Relaxed structures from a DFT study of these cases:
- an O vacancy with added S near the interface of amorphous Al2O3 on amorphous InGa3Zn2O8
- an O vacancy near the interface of amorphous Al2O3 on amorphous InGa3Zn2O8

They can include metastable forms and reference structures, such as a clean host or a free molecule. Learned potentials proposed many of the starting structures, and made any amorphous part.

A periodic cell (Al52Ga30In10O157SZn20, charge +2), relaxed in r2SCAN:
270
Lattice="11 0 0 0 11 0 0 0 25.3497" pbc="T T T"
O 7.922 9.393 0.203
Ga 8.336 3.876 0.254
O 0.329 9.903 0.291
In 2.541 3.874 0.426
O 5.535 7.116 0.416
Zn 7.651 0.364 0.692
Zn 3.677 0.635 0.717
Ga 5.557 5.223 0.93
Ga 9.631 9.084 0.925
Ga 3.444 7.294 1.016
O 8.938 5.455 1.082
O 5.918 3.24 1.194
O 3.699 5.426 1.177
O 1.544 7.714 1.209
In 10.996 6.175 1.262
O 9.013 2.807 1.631
O 3.072 2.273 1.651
Zn 10.944 2.85 1.724
O 3.338 10.047 1.718
O 0.426 0.981 1.807
Zn 1.482 9.682 1.923
O 6.296 0.36 2.108
O 9.033 10.565 2.1
O 0.801 4.451 2.301
O 9.86 7.766 2.303
Ga 6.056 2.09 2.599
Zn 8.281 6.342 2.732
O 6.025 5.531 2.753
O 3.985 7.765 2.761
O 7.234 7.986 2.887
Ga 10.318 0.353 3.178
Zn 8.703 3.588 3.327
Ga 2.837 1.978 3.424
Ga 5.656 7.281 3.392
Ga 3.892 9.817 3.445
In 7.302 9.989 3.355
O 0.39 9.79 3.596
O 4.656 2.527 3.819
O 0.967 6.703 3.827
Zn 4.784 4.566 3.856
Ga 10.712 8.033 3.928
O 7.269 2.385 3.963
Ga 1.278 4.799 4.045
O 2.902 0.31 4.101
O 9.964 1.813 4.299
O 8.677 5.195 4.292
Zn 2.8 7.121 4.313
O 5.483 9.691 4.343
O 1.758 2.928 4.518
O 3.118 5.202 4.654
O 8.62 10.611 4.872
O 3.041 8.877 5.016
Zn 1.67 10.284 5.106
O 5.264 7.16 5.193
Ga 8.266 1.436 5.256
Ga 5.46 2.397 5.534
O 9.912 7.856 5.537
O 5.861 4.216 5.59
Zn 10.632 2.899 5.82
O 0.47 4.66 5.752
Ga 4.746 8.815 5.981
O 6.603 1.101 6.143
In 7.752 4.935 6.194
Zn 4.739 5.798 6.397
O 8.705 2.797 6.549
In 2.399 3.807 6.468
In 8.91 9.355 6.547
Zn 10.644 6.232 6.559
O 0.517 10.22 6.587
O 3.992 2.378 6.673
O 4.532 10.408 6.987
O 6.872 8.992 7.068
O 1.246 7.004 7.336
O 0.883 2.441 7.352
Ga 6.333 10.745 7.444
O 9.106 5.66 7.524
Zn 1.409 0.55 7.624
O 3.548 5.034 7.713
O 6.25 5.883 7.675
O 4.149 7.962 7.73
Ga 0.771 8.693 7.665
O 8.518 0.062 7.906
O 9.979 8.747 8.321
Ga 4.33 1.796 8.373
In 7.899 2.131 8.503
Zn 2.761 6.665 8.593
Ga 3.765 9.709 8.603
O 6.005 1.099 8.741
O 2.997 0.643 8.791
In 6.062 7.716 8.758
Ga 5.345 4.729 8.937
O 1.948 9.358 8.87
Ga 0.202 2.609 9.081
O 7.015 3.894 9.218
Zn 8.63 5.003 9.288
O 0.097 0.709 9.361
Ga 9.48 10.675 9.503
O 9.528 3.06 9.633
O 4.351 3.199 9.581
O 5.39 9.605 9.591
O 1.397 3.779 9.846
Ga 9.471 7.717 9.798
O 4.759 6.211 9.937
O 7.68 7.34 10.024
Zn 1.705 10.951 10.248
O 9.973 6.043 10.3
O 8.138 0.745 10.411
O 1.94 6.808 10.467
Zn 6.188 0.112 10.588
Ga 2.94 3.184 10.728
O 9.791 9.3 10.749
In 0.675 5.274 11.145
O 2.817 9.789 11.256
O 2.424 1.575 11.438
In 9.209 2.071 11.636
Ga 4.294 6.058 11.698
Ga 2.078 8.213 11.654
Zn 7.497 7.126 11.941
O 3.212 4.526 11.991
O 10.537 0.428 12.198
O 5.316 0.744 12.191
O 10.977 3.004 12.271
Zn 3.586 0.047 12.48
O 5.993 5.972 12.45
Ga 9.963 9.63 12.593
Ga 1.068 1.404 12.745
O 3.498 7.444 12.671
O 0.502 8.3 12.765
O 8.058 8.762 12.845
S 8.671 4.46 13.228
O 0.504 5.428 13.222
O 8.775 6.164 13.33
O 8.037 1.779 13.406
O 5.5 3.355 13.502
O 1.972 0.022 13.619
Ga 6.142 1.528 13.667
Zn 3.576 3.573 13.686
Al 6.463 4.798 13.654
Al 0.207 3.78 13.906
O 1.721 2.73 14.006
Al 0.542 7.011 14.014
Ga 6.904 9.056 14.224
Al 3.695 7.569 14.438
O 9.722 10.281 14.381
O 6.476 10.774 14.511
Ga 9.101 1.023 14.727
O 5.57 7.924 14.898
O 4.129 5.85 14.977
O 1.987 6.903 14.989
O 6.942 5.667 15.137
O 10.244 7.453 15.098
O 3.342 9.256 15.097
O 10.309 2.443 15.169
Al 8.639 6.566 15.175
Al 2.034 10.491 15.272
O 5.52 1.777 15.543
O 3.247 3.627 15.719
O 0.725 4.335 15.702
Al 10.004 9.11 15.677
Al 2.511 5.367 15.784
O 8.169 8.457 15.795
Al 1.709 2.667 15.877
Al 5.459 6.276 16.105
O 0.631 9.723 16.128
Al 6.396 0.394 16.249
O 2.245 1.017 16.168
O 8.239 0.51 16.278
Al 9.855 3.766 16.409
O 9.07 5.374 16.444
Al 4.742 3.041 16.523
O 8.104 3.116 16.734
Al 4.155 9.193 16.679
O 5.596 4.522 16.925
O 5.78 9.82 16.853
Al 7.379 4.74 17.072
O 4.264 7.49 17.126
Al 6.941 8.511 17.096
O 6.802 6.74 17.32
O 2.651 5.426 17.564
O 2.959 10.098 17.554
Al 8.178 1.626 17.682
O 1.477 2.756 17.777
O 4.164 2.123 17.898
Al 1.164 9.594 17.872
Al 2.773 0.913 18
O 6.543 1.081 18.021
O 10.122 3.427 18.176
Al 3.044 7.001 18.307
O 1.542 7.903 18.258
O 10.391 9.139 18.399
Al 1.499 4.441 18.475
O 1.059 0.302 18.593
O 9.504 0.942 18.638
O 0.232 5.628 18.612
Al 0.036 1.926 18.667
O 7.322 8.692 18.764
O 7.694 4.86 18.911
Al 7.469 6.843 19.041
Al 10.908 7.4 19.029
Al 9.582 5.003 19.087
O 9.201 6.811 19.152
Al 5.228 1.554 19.256
Al 9.588 10.328 19.476
O 3.507 0.719 19.744
O 4.858 9.163 19.773
O 3.621 6.758 19.936
Al 6.523 9.798 19.959
O 6.142 2.905 20.16
O 2.094 4.275 20.169
O 6.169 6.445 20.161
O 0.653 1.961 20.318
Al 1.171 0.181 20.499
O 5.969 0.468 20.522
Al 6.292 4.672 20.501
O 2.089 9.624 20.505
O 8.174 10.325 20.459
O 9.965 4.641 20.764
O 0.34 7.376 20.755
Al 3.782 10.189 20.76
Al 5.091 7.688 20.936
O 10.608 10.43 20.875
Al 3.121 5.49 20.999
Al 1.505 3.038 21.337
O 4.556 4.559 21.429
Al 6.787 1.771 21.486
O 6.531 8.782 21.533
Al 1.812 8.135 21.599
Al 0.226 5.769 21.672
O 8.432 2.382 21.944
O 3.672 8.452 21.941
O 7.333 4.889 22.006
O 1.994 6.277 22.085
Al 7.897 9.713 22.09
Al 8.979 4.202 22.178
O 1.263 0.399 22.285
O 2.876 2.44 22.291
O 0.644 4.018 22.472
O 4.117 10.959 22.467
Al 4.327 3.342 22.672
Al 10.835 10.245 22.66
O 5.797 2.404 22.847
O 5.227 6.705 22.823
O 9.334 9.076 22.833
O 7.279 0.2 22.925
O 9.901 5.957 22.867
Al 2.703 0.824 23.091
O 0.971 8.851 23.081
Al 6.66 5.848 23.349
Al 8.724 1.605 23.532
Al 4.318 8.043 23.531
Al 5.552 10.908 23.54
Al 9.387 7.452 23.593
O 10.148 0.568 23.905
O 9.38 3.594 23.939
O 7.676 7.166 23.985
Al 0.134 3.967 24.124
O 5.538 9.226 24.132
O 4.187 3.555 24.415
O 2.236 0.545 24.729
O 6.678 4.639 24.723
O 2.995 7.978 24.654
Al 5.816 2.638 24.768
Al 1.171 8.383 24.816
O 5.202 0.93 24.919
O 7.632 1.993 24.897
O 0.998 5.188 25.018
O 10.397 7.689 25.018
O 0.656 2.61 25.129
Al 6.705 8.238 25.057
Al 0.54 0.76 25.283

A periodic cell (Al52Ga30In10O157SZn20, charge +3, net moment 1 μB), relaxed in r2SCAN:
270
Lattice="11 0 0 0 11 0 0 0 25.3497" pbc="T T T"
Ga 8.323 3.856 0.241
O 7.909 9.382 0.153
O 0.298 9.858 0.246
In 2.504 3.846 0.443
O 5.498 7.067 0.361
Zn 7.613 0.337 0.697
Zn 3.632 0.629 0.696
Ga 5.526 5.188 0.925
Ga 9.602 9.063 0.904
Ga 3.405 7.255 1.002
O 8.904 5.447 1.06
O 5.876 3.218 1.19
O 3.669 5.395 1.189
O 1.513 7.681 1.197
In 10.966 6.143 1.264
O 8.993 2.809 1.63
O 0.396 0.933 1.749
O 3.038 2.246 1.664
Zn 10.926 2.807 1.719
O 3.29 10.062 1.726
Zn 1.443 9.647 1.891
O 6.267 0.351 2.122
O 8.99 10.535 2.081
O 0.781 4.418 2.297
O 9.82 7.755 2.298
Ga 6.022 2.081 2.599
O 6.008 5.531 2.737
Zn 8.237 6.377 2.684
O 3.957 7.765 2.73
O 7.164 8.018 2.806
Ga 10.289 0.329 3.126
Zn 8.664 3.66 3.288
Ga 2.817 1.969 3.442
Ga 5.621 7.278 3.364
Ga 3.853 9.854 3.443
In 7.265 9.989 3.389
O 0.344 9.764 3.567
O 4.634 2.535 3.835
Zn 4.76 4.578 3.844
O 0.904 6.684 3.814
O 7.242 2.43 3.945
Ga 10.647 8.017 3.942
Ga 1.251 4.793 4.044
O 2.843 0.311 4.144
O 9.991 1.808 4.221
Zn 2.749 7.112 4.228
O 8.678 5.267 4.254
O 5.426 9.742 4.377
O 1.74 2.932 4.532
O 3.098 5.213 4.636
O 8.6 10.642 4.869
O 2.965 8.855 4.977
Zn 1.567 10.23 5.069
Ga 8.305 1.486 5.177
O 5.254 7.208 5.171
Ga 5.492 2.466 5.529
O 5.875 4.281 5.582
O 9.973 7.953 5.624
Zn 10.709 2.871 5.744
O 0.501 4.677 5.788
Ga 4.616 8.812 5.953
O 6.659 1.19 6.175
In 7.793 4.997 6.175
O 8.762 2.881 6.412
Zn 4.788 5.849 6.389
In 2.441 3.841 6.458
Zn 10.686 6.264 6.579
In 9.014 9.504 6.625
O 4.034 2.394 6.699
O 0.555 10.258 6.67
O 4.466 10.415 6.969
O 6.992 9.124 7.186
O 0.955 2.362 7.285
Ga 6.248 10.79 7.346
Zn 1.728 0.576 7.425
O 9.121 5.758 7.516
O 1.22 7.047 7.461
O 3.614 5.055 7.711
O 6.3 6.011 7.66
O 4.16 7.988 7.725
Ga 0.753 8.739 7.777
O 8.806 0.229 7.915
In 7.936 2.146 8.309
Ga 4.417 1.869 8.418
Zn 2.793 6.666 8.591
O 9.997 8.898 8.582
Ga 3.795 9.704 8.637
O 6.058 1.071 8.735
O 3.06 0.718 8.825
In 6.131 7.803 8.761
Ga 5.398 4.785 8.875
O 1.983 9.42 8.916
Ga 0.269 2.587 8.979
O 7.054 3.911 8.987
Zn 8.72 4.993 9.225
O 9.577 3.114 9.411
O 4.426 3.256 9.632
Ga 9.541 10.68 9.577
O 5.344 9.603 9.668
O 0.058 0.866 9.805
O 1.398 3.824 9.76
O 4.818 6.246 9.916
Ga 9.487 7.841 10.08
Zn 1.758 0.007 10.203
O 7.653 7.667 10.234
O 9.886 6.098 10.425
O 8.165 0.674 10.497
O 1.979 6.78 10.518
Zn 6.228 0.113 10.585
Ga 2.92 3.241 10.647
O 9.907 9.416 11.075
In 0.628 5.258 11.171
In 9.338 2.161 11.345
O 2.792 9.834 11.282
O 2.461 1.663 11.494
Ga 4.211 6.033 11.614
Ga 2.165 8.213 11.653
O 8.17 3.855 11.934
Zn 7.297 6.929 11.919
O 3.083 4.56 11.967
O 5.315 0.701 12.241
O 10.991 3.213 12.213
Zn 3.554 0.065 12.486
O 5.864 5.826 12.47
O 3.599 7.472 12.637
O 10.334 0.754 12.737
Ga 1.064 1.552 12.726
Ga 10.498 9.81 12.794
O 0.724 8.35 12.919
O 0.255 5.543 13.284
S 8.161 3.731 13.491
O 1.823 0.042 13.567
Zn 3.435 3.447 13.566
O 8.046 7.639 13.569
Ga 6.012 1.49 13.737
O 7.923 2.075 13.654
O 5.303 3.307 13.653
Al 0.198 3.865 13.92
Al 5.933 4.924 13.949
O 1.68 2.776 14.011
Al 0.59 7.047 14.144
Al 3.748 7.561 14.388
Ga 7.011 8.944 14.383
O 9.682 10.088 14.455
O 6.735 10.718 14.47
Ga 9.312 0.961 14.625
O 4.322 5.776 14.855
O 2.124 6.819 14.969
O 3.364 9.289 14.966
O 5.504 8.008 15.071
O 10.402 2.485 15.158
O 6.963 5.754 15.161
Al 8.585 6.779 15.201
O 10.282 7.482 15.202
Al 2.069 10.513 15.22
O 5.497 1.621 15.561
O 3.233 3.596 15.73
O 0.76 4.392 15.692
Al 2.558 5.292 15.794
Al 1.664 2.661 15.892
O 8.203 8.511 16.017
Al 10.04 9.101 15.968
O 2.291 1.024 16.142
O 0.726 9.72 16.078
O 8.42 0.619 16.233
Al 5.447 6.34 16.201
Al 6.601 0.412 16.276
O 9.086 5.439 16.342
Al 9.85 3.822 16.352
Al 4.754 2.986 16.478
O 8.08 3.184 16.477
Al 4.275 9.17 16.511
O 5.596 4.505 16.834
Al 7.392 4.764 16.945
O 5.863 9.877 16.907
O 4.219 7.476 17.092
Al 6.966 8.551 17.261
O 6.747 6.786 17.387
O 3.05 10.019 17.456
Al 8.37 1.805 17.638
O 2.694 5.412 17.572
O 1.371 2.779 17.743
Al 1.248 9.55 17.798
O 4.196 2.092 17.878
Al 2.885 0.794 17.965
O 6.704 1.228 17.973
O 9.884 3.211 18.102
O 10.323 9.086 18.12
O 1.514 7.844 18.201
Al 3.052 7.003 18.317
O 1.141 0.236 18.531
Al 1.551 4.411 18.466
O 0.172 5.471 18.488
O 9.548 0.816 18.603
Al 0.043 1.825 18.628
O 7.719 4.833 18.771
Al 10.908 7.281 18.934
O 7.417 8.656 18.894
Al 9.534 4.909 19.06
Al 7.483 6.743 19.069
Al 5.323 1.549 19.202
O 9.218 6.748 19.153
Al 9.542 10.212 19.407
O 3.581 0.637 19.686
O 4.916 9.093 19.794
O 3.605 6.721 19.944
Al 6.56 9.762 20.038
O 6.13 2.902 20.179
O 2.07 4.244 20.167
O 6.168 6.372 20.182
O 0.661 1.878 20.273
Al 1.183 0.082 20.43
O 2.137 9.545 20.433
O 6.017 0.451 20.471
O 8.213 10.319 20.524
Al 6.176 4.629 20.625
O 0.395 7.27 20.645
O 9.943 4.564 20.726
Al 3.812 10.134 20.733
O 10.66 10.235 20.75
Al 3.086 5.461 21.014
Al 5.12 7.643 20.987
Al 1.467 2.977 21.313
Al 6.78 1.74 21.495
O 4.499 4.518 21.47
Al 0.212 5.716 21.643
Al 1.825 8.075 21.561
O 6.548 8.753 21.591
O 8.417 2.356 21.944
O 3.673 8.411 21.946
O 7.308 4.852 22.033
O 1.97 6.236 22.104
Al 7.904 9.696 22.142
O 1.252 0.304 22.212
Al 8.963 4.169 22.169
O 2.835 2.377 22.267
O 0.615 3.971 22.446
O 4.123 10.925 22.433
Al 10.831 10.165 22.587
Al 4.273 3.275 22.694
O 5.768 2.377 22.842
O 9.869 5.931 22.803
O 5.226 6.677 22.799
O 9.346 9.03 22.827
O 7.251 0.183 22.934
Al 2.676 0.749 23.044
O 0.958 8.776 23.032
Al 6.646 5.821 23.378
Al 8.714 1.578 23.531
Al 4.304 8.001 23.545
Al 5.529 10.875 23.55
Al 9.372 7.405 23.585
O 10.145 0.532 23.836
O 9.368 3.575 23.93
O 7.664 7.136 23.993
Al 0.126 3.922 24.111
O 5.509 9.196 24.144
O 4.146 3.511 24.424
O 2.964 7.936 24.642
O 2.211 0.49 24.682
O 6.651 4.598 24.723
Al 5.798 2.612 24.77
Al 1.141 8.332 24.787
O 5.18 0.903 24.92
O 7.618 1.969 24.895
O 0.968 5.154 25.009
O 10.38 7.636 25.005
O 0.644 2.566 25.106
Al 6.686 8.212 25.064
Al 0.515 0.716 25.237

A periodic cell (Al52Ga30In10O157SZn20, charge +4, net moment 2 μB), relaxed in r2SCAN:
270
Lattice="11 0 0 0 11 0 0 0 25.3497" pbc="T T T"
Ga 8.266 3.856 0.096
O 7.898 9.35 0.195
O 0.319 9.889 0.298
In 2.557 3.86 0.393
O 5.537 7.088 0.426
Zn 7.427 0.241 0.604
Zn 3.668 0.629 0.7
Ga 5.556 5.211 0.937
Ga 9.614 9.086 0.934
Ga 3.468 7.287 1.008
O 8.921 5.401 1.111
O 5.926 3.228 1.167
O 3.7 5.408 1.176
O 1.567 7.73 1.22
In 0.07 6.199 1.303
O 3.044 2.262 1.649
O 9.118 3.187 1.616
Zn 0.049 2.855 1.722
O 3.328 10.065 1.732
O 0.34 0.983 1.781
Zn 1.478 9.685 1.926
O 6.241 0.337 2.136
O 8.992 10.551 2.099
O 0.793 4.479 2.331
O 9.854 7.737 2.316
Ga 6.036 2.083 2.581
O 6.051 5.529 2.752
Zn 8.284 6.365 2.807
O 4.001 7.772 2.75
O 7.24 7.997 2.908
Ga 10.272 0.336 3.185
Ga 2.838 1.979 3.432
Zn 8.727 3.578 3.438
Ga 5.661 7.282 3.394
In 7.306 10.001 3.39
Ga 3.896 9.845 3.451
O 0.374 9.797 3.598
O 4.659 2.535 3.805
O 0.97 6.723 3.834
O 7.293 2.356 3.907
Zn 4.794 4.573 3.851
Ga 10.704 8.041 3.95
O 2.88 0.316 4.125
Ga 1.296 4.819 4.061
O 9.945 1.874 4.242
O 8.711 5.231 4.322
Zn 2.818 7.129 4.282
O 5.481 9.702 4.359
O 1.752 2.94 4.511
O 3.132 5.213 4.636
O 8.685 10.638 4.869
O 3.039 8.879 5.013
Zn 1.649 10.256 5.115
O 5.275 7.166 5.198
Ga 8.272 1.447 5.258
Ga 5.473 2.397 5.513
O 5.902 4.207 5.571
O 9.936 7.882 5.581
Zn 10.653 2.911 5.788
O 0.488 4.679 5.766
Ga 4.731 8.825 5.972
O 6.613 1.091 6.109
In 7.775 4.965 6.212
Zn 4.774 5.777 6.383
O 8.71 2.823 6.533
In 2.409 3.803 6.461
O 3.998 2.371 6.631
Zn 10.68 6.252 6.569
In 8.997 9.414 6.595
O 0.512 10.179 6.627
O 4.57 10.421 6.995
O 6.958 9.01 7.093
O 0.891 2.408 7.295
Ga 6.378 10.751 7.442
O 9.14 5.694 7.532
O 1.216 7.018 7.457
Zn 1.436 0.542 7.595
O 3.56 5.032 7.672
O 6.3 5.875 7.662
O 4.187 7.986 7.716
Ga 0.768 8.708 7.784
O 8.554 0.109 7.915
Ga 4.371 1.802 8.317
In 7.932 2.164 8.509
Zn 2.832 6.663 8.532
O 9.985 8.849 8.507
Ga 3.808 9.722 8.61
O 6.043 1.13 8.718
In 6.116 7.742 8.724
O 3.017 0.683 8.77
O 2 9.359 8.938
Ga 0.231 2.588 9.025
Ga 5.456 4.744 8.967
O 7.117 3.945 9.328
Zn 8.79 5.01 9.274
O 0.135 0.699 9.353
O 4.43 3.212 9.53
Ga 9.499 10.696 9.543
O 9.586 3.087 9.585
O 5.434 9.634 9.585
O 1.43 3.777 9.742
O 4.806 6.242 9.863
Ga 9.46 7.791 9.991
O 7.662 7.422 10.119
Zn 1.78 0.04 10.241
O 8.161 0.803 10.415
O 10.078 6.113 10.355
O 2.177 6.767 10.54
Zn 6.186 0.17 10.584
Ga 2.976 3.19 10.605
O 9.708 9.381 10.962
In 0.783 5.221 11.16
O 2.887 9.881 11.254
O 2.465 1.65 11.452
Ga 4.01 6.122 11.521
In 9.163 2.202 11.632
Ga 2.187 8.292 11.623
O 3.074 4.509 11.907
Zn 7.219 6.862 11.883
O 10.628 0.638 12.131
O 5.303 0.782 12.198
O 10.927 3.233 12.253
S 8.377 4.689 12.365
O 5.638 5.938 12.412
Zn 3.591 0.074 12.563
Ga 10.474 9.857 12.59
Ga 1.101 1.559 12.727
O 3.49 7.514 12.697
O 0.683 8.401 12.79
O 0.666 5.548 13.218
O 7.996 1.793 13.382
O 7.968 7.633 13.498
O 1.891 0.062 13.602
Zn 3.445 3.413 13.554
O 5.356 3.37 13.55
Ga 6.137 1.554 13.661
O 9.226 4.956 13.687
Al 0.162 3.94 13.922
Al 5.693 5.052 13.887
O 1.651 2.79 14.008
Al 0.667 7.086 14.049
O 9.69 10.27 14.228
Al 3.726 7.607 14.439
Ga 6.959 8.897 14.377
O 6.544 10.649 14.448
Ga 9.08 1.056 14.672
O 4.245 5.777 14.87
Al 8.618 6.421 14.851
O 10.202 7.43 14.938
O 6.917 5.613 15.026
O 5.499 7.9 15.017
O 3.348 9.305 15.048
O 10.236 2.554 15.083
O 2.093 6.912 15.057
Al 2.013 10.504 15.27
O 5.543 1.706 15.502
Al 9.95 9.091 15.571
O 3.25 3.611 15.691
O 0.752 4.385 15.695
Al 2.521 5.32 15.786
Al 1.69 2.699 15.893
O 8.22 8.703 15.942
O 2.197 1.037 16.143
O 0.575 9.7 16.069
Al 6.441 0.331 16.201
O 8.268 0.554 16.229
Al 5.457 6.346 16.187
O 9.029 5.388 16.335
Al 9.791 3.778 16.404
Al 4.762 3.016 16.472
Al 4.162 9.181 16.645
O 8.063 3.125 16.729
O 5.588 4.539 16.88
O 5.785 9.802 16.877
Al 7.382 4.765 17.025
O 4.213 7.465 17.113
Al 7.017 8.568 17.189
O 6.823 6.782 17.307
O 2.921 10.085 17.48
O 2.668 5.402 17.561
Al 8.176 1.631 17.666
O 4.171 2.098 17.841
O 1.454 2.766 17.768
Al 1.116 9.582 17.838
Al 2.768 0.892 17.972
O 6.555 1.042 17.994
O 10.084 3.411 18.154
O 1.52 7.895 18.226
Al 3.008 6.989 18.306
O 10.394 9.133 18.439
Al 1.502 4.437 18.477
O 1.053 0.296 18.571
O 9.486 0.927 18.635
O 0.225 5.612 18.596
Al 0.018 1.916 18.656
O 7.685 4.873 18.881
O 7.345 8.68 18.856
Al 10.901 7.396 19.026
Al 9.581 4.989 19.09
Al 7.48 6.825 19.053
Al 5.228 1.526 19.208
O 9.206 6.792 19.175
Al 9.561 10.316 19.487
O 3.53 0.698 19.695
O 4.862 9.167 19.77
O 3.609 6.753 19.929
Al 6.518 9.81 20
O 6.134 2.912 20.108
O 2.088 4.271 20.17
O 6.159 6.444 20.155
O 0.644 1.948 20.305
Al 1.142 0.164 20.485
O 5.968 0.485 20.53
Al 6.28 4.673 20.468
O 2.08 9.621 20.497
O 8.165 10.346 20.505
O 0.361 7.351 20.743
Al 3.766 10.186 20.741
O 9.973 4.601 20.757
Al 5.076 7.688 20.917
O 10.591 10.413 20.879
Al 3.122 5.481 21
Al 1.492 3.026 21.327
Al 6.772 1.82 21.428
O 4.559 4.543 21.42
Al 1.811 8.121 21.591
O 6.506 8.789 21.566
Al 0.24 5.753 21.665
O 3.663 8.445 21.927
O 8.415 2.344 21.962
O 7.334 4.861 21.973
O 2.006 6.267 22.096
Al 7.904 9.674 22.109
Al 8.982 4.169 22.162
O 1.248 0.384 22.276
O 2.87 2.416 22.265
O 0.656 4.011 22.476
O 4.107 10.949 22.46
Al 4.322 3.31 22.643
Al 10.835 10.219 22.651
O 5.796 2.367 22.836
O 9.919 5.96 22.847
O 5.218 6.691 22.814
O 9.343 9.045 22.842
O 7.308 0.132 23.012
Al 2.685 0.809 23.075
O 0.97 8.831 23.085
Al 6.656 5.835 23.3
Al 8.652 1.455 23.503
Al 4.297 8.023 23.511
Al 5.542 10.866 23.515
Al 9.403 7.43 23.595
O 10.137 0.531 23.896
O 9.378 3.656 23.922
O 7.685 7.12 23.988
Al 0.132 3.976 24.121
O 5.515 9.195 24.135
O 4.18 3.495 24.396
O 2.228 0.537 24.721
Al 5.798 2.608 24.749
O 6.652 4.63 24.685
O 2.992 7.956 24.651
Al 1.173 8.376 24.818
O 5.263 0.873 24.938
O 7.662 1.988 24.922
O 0.998 5.18 25.042
O 10.385 7.66 25.049
Al 6.689 8.196 25.032
O 0.648 2.602 25.112
Al 0.514 0.748 25.258
